Relaxed surfaces of BaPtGe (P213)

Miller indices refer to the conventional cell with roughly a = 6.8 Å. A slab's termination, or an adsorbate's site, needn't be the most stable one. Unless it was free, the lattice is the bulk crystal's, which may come from another functional.

A (210) slab with H added as an adsorbate (Ba12Ge12HPt12), relaxed in r2SCAN with the first 23 atoms held:
37
Lattice="6.792 0 0 0 15.1874 0 0 0 24.3594" pbc="T T F"
Ge 0.932 5.863 7.43
Pt 2.516 7.689 7.471
Pt 0.658 11.298 7.459
Ba 2.479 13.757 7.451
Ba 0.957 2.483 7.623
Ge 2.686 10.059 7.732
Ba 5.86 8.749 7.979
Ge 5.697 12.844 7.999
Ge 4.393 1.507 8.233
Ba 4.258 4.993 8.152
Pt 6.136 15.078 8.742
Pt 4.165 11.347 9.164
Pt 0.581 5.284 9.739
Pt 2.784 1.794 10.038
Ge 1.081 0.081 10.43
Ba 2.463 7.846 10.573
Ba 0.975 11.666 10.622
Ge 2.321 4.031 10.894
Ge 5.717 6.601 10.965
Ba 4.371 14.153 11.238
Ba 5.859 2.786 11.286
Ge 4.477 10.55 11.429
Pt 6.18 8.837 11.821
Pt 3.985 5.341 12.101
Pt 0.697 14.484 12.699
Pt 2.739 10.727 13.113
Ge 1.007 9.104 13.629
Ba 0.905 5.63 13.684
Ba 2.445 1.812 13.789
Ge 2.257 12.972 13.793
Ge 5.986 0.576 14.147
Ba 4.369 8.063 14.198
Ge 4.352 4.579 14.354
Ba 5.848 12.031 14.417
Pt 4.009 14.461 14.488
Pt 6.066 2.938 14.553
H 0.669 3.255 15.351

A (210) slab with H added as an adsorbate (Ba12Ge12HPt12), relaxed in r2SCAN with the first 23 atoms held:
37
Lattice="6.792 0 0 0 15.1874 0 0 0 24.3594" pbc="T T F"
Ge 0.932 5.863 7.43
Pt 2.516 7.689 7.471
Pt 0.658 11.298 7.459
Ba 2.479 13.757 7.451
Ba 0.957 2.483 7.623
Ge 2.686 10.059 7.732
Ba 5.86 8.749 7.979
Ge 5.697 12.844 7.999
Ge 4.393 1.507 8.233
Ba 4.258 4.993 8.152
Pt 6.136 15.078 8.742
Pt 4.165 11.347 9.164
Pt 0.581 5.284 9.739
Pt 2.784 1.794 10.038
Ge 1.081 0.081 10.43
Ba 2.463 7.846 10.573
Ba 0.975 11.666 10.622
Ge 2.321 4.031 10.894
Ge 5.717 6.601 10.965
Ba 4.371 14.153 11.238
Ba 5.859 2.786 11.286
Ge 4.477 10.55 11.429
Pt 6.18 8.837 11.821
Pt 3.934 5.363 12.106
Pt 0.817 14.483 12.696
Pt 2.741 10.774 13.117
Ge 1.014 9.129 13.608
Ba 0.83 5.609 13.72
Ba 2.529 1.92 13.901
Ge 2.356 13.009 13.882
Ge 6.149 0.588 14.12
Ba 4.361 8.255 14.258
Pt 5.859 2.931 14.396
Ba 5.931 12.108 14.403
Pt 4.112 14.555 14.421
Ge 4.393 4.883 14.464
H 2.974 4.384 15.121

A (210) slab with H added as an adsorbate (Ba12Ge12HPt12), relaxed in r2SCAN with the first 23 atoms held:
37
Lattice="6.792 0 0 0 15.1874 0 0 0 24.3594" pbc="T T F"
Ge 0.932 5.863 7.43
Pt 2.516 7.689 7.471
Pt 0.658 11.298 7.459
Ba 2.479 13.757 7.451
Ba 0.957 2.483 7.623
Ge 2.686 10.059 7.732
Ba 5.86 8.749 7.979
Ge 5.697 12.844 7.999
Ge 4.393 1.507 8.233
Ba 4.258 4.993 8.152
Pt 6.136 15.078 8.742
Pt 4.165 11.347 9.164
Pt 0.581 5.284 9.739
Pt 2.784 1.794 10.038
Ge 1.081 0.081 10.43
Ba 2.463 7.846 10.573
Ba 0.975 11.666 10.622
Ge 2.321 4.031 10.894
Ge 5.717 6.601 10.965
Ba 4.371 14.153 11.238
Ba 5.859 2.786 11.286
Ge 4.477 10.55 11.429
Pt 6.18 8.837 11.821
Pt 3.968 5.36 12.119
Pt 0.743 14.489 12.697
Pt 2.761 10.791 13.141
Ge 1.019 9.153 13.608
Ba 0.838 5.613 13.698
Ge 2.344 13.045 13.8
Ba 2.388 1.752 13.992
Ge 5.873 0.433 14.084
Ba 4.344 8.144 14.213
Pt 5.786 2.827 14.375
Ge 4.3 4.716 14.413
Ba 5.904 12.074 14.516
Pt 3.97 14.386 14.928
H 3.239 13.768 16.233

A (210) slab with CH3 added as an adsorbate (Ba12CGe12H3Pt12), relaxed in r2SCAN with the first 23 atoms held:
40
Lattice="6.792 0 0 0 15.1874 0 0 0 24.3594" pbc="T T F"
Ge 0.932 5.863 7.43
Pt 2.516 7.689 7.471
Pt 0.658 11.298 7.459
Ba 2.479 13.757 7.451
Ba 0.957 2.483 7.623
Ge 2.686 10.059 7.732
Ba 5.86 8.749 7.979
Ge 5.697 12.844 7.999
Ge 4.393 1.507 8.233
Ba 4.258 4.993 8.152
Pt 6.136 15.078 8.742
Pt 4.165 11.347 9.164
Pt 0.581 5.284 9.739
Pt 2.784 1.794 10.038
Ge 1.081 0.081 10.43
Ba 2.463 7.846 10.573
Ba 0.975 11.666 10.622
Ge 2.321 4.031 10.894
Ge 5.717 6.601 10.965
Ba 4.371 14.153 11.238
Ba 5.859 2.786 11.286
Ge 4.477 10.55 11.429
Pt 6.18 8.837 11.821
Pt 3.923 5.358 12.148
Pt 0.817 14.471 12.692
Pt 2.747 10.769 13.119
Ge 1.018 9.131 13.615
Ba 0.831 5.65 13.664
Ba 2.549 1.891 13.832
Ge 2.363 13.003 13.874
Ge 6.154 0.569 14.127
Ba 4.371 8.237 14.238
Pt 5.925 2.916 14.404
Ba 5.938 12.091 14.403
Pt 4.118 14.536 14.445
Ge 4.465 4.85 14.466
H 2.069 4.026 15.679
C 2.948 4.673 15.866
H 2.543 5.657 16.14
H 3.415 4.28 16.769

A (210) slab with CH3 added as an adsorbate (Ba12CGe12H3Pt12), relaxed in r2SCAN with the first 23 atoms held:
40
Lattice="6.792 0 0 0 15.1874 0 0 0 24.3594" pbc="T T F"
Ge 0.932 5.863 7.43
Pt 2.516 7.689 7.471
Pt 0.658 11.298 7.459
Ba 2.479 13.757 7.451
Ba 0.957 2.483 7.623
Ge 2.686 10.059 7.732
Ba 5.86 8.749 7.979
Ge 5.697 12.844 7.999
Ge 4.393 1.507 8.233
Ba 4.258 4.993 8.152
Pt 6.136 15.078 8.742
Pt 4.165 11.347 9.164
Pt 0.581 5.284 9.739
Pt 2.784 1.794 10.038
Ge 1.081 0.081 10.43
Ba 2.463 7.846 10.573
Ba 0.975 11.666 10.622
Ge 2.321 4.031 10.894
Ge 5.717 6.601 10.965
Ba 4.371 14.153 11.238
Ba 5.859 2.786 11.286
Ge 4.477 10.55 11.429
Pt 6.18 8.837 11.821
Pt 4 5.33 12.106
Pt 0.692 14.496 12.704
Pt 2.739 10.736 13.114
Ge 1.01 9.102 13.629
Ba 0.898 5.614 13.69
Ba 2.437 1.843 13.8
Ge 2.248 12.979 13.792
Ge 5.956 0.569 14.128
Ba 4.371 8.052 14.185
Ge 4.434 4.562 14.336
Ba 5.83 12.039 14.414
Pt 3.968 14.486 14.518
Pt 6.106 2.894 14.676
H 1.778 3.756 15.799
C 0.893 3.148 16.079
H 1.286 2.204 16.475
H 0.437 3.66 16.93
